Relaxed structures: bilayer CuC6N6H4O2

The layers stand free in vacuum.

One layer alone (6 C, 1 Cu, 4 H, 6 N and 2 O atoms), relaxed in r2SCAN+rVV10:
19
Lattice="5.6059 0 0 0 6.7524 0 0 0 25.92" pbc="T T F"
H 2.124 3.787 13.668
H 2.124 6.342 13.668
O 3.994 1.688 14.111
O 0.619 1.688 14.401
C 2.089 4.37 14.579
C 2.089 5.758 14.579
C 5.01 1.688 14.817
N 2.043 3.696 15.729
N 2.043 6.433 15.729
Cu 2.031 1.688 15.769
C 4.834 1.688 16.29
N 3.645 1.688 16.889
C 2.006 4.372 16.88
C 2.006 5.756 16.88
N 0.196 1.688 17.198
H 1.975 3.794 17.796
H 1.975 6.335 17.796
N 3.881 1.688 18.206
N 5.179 1.688 18.391
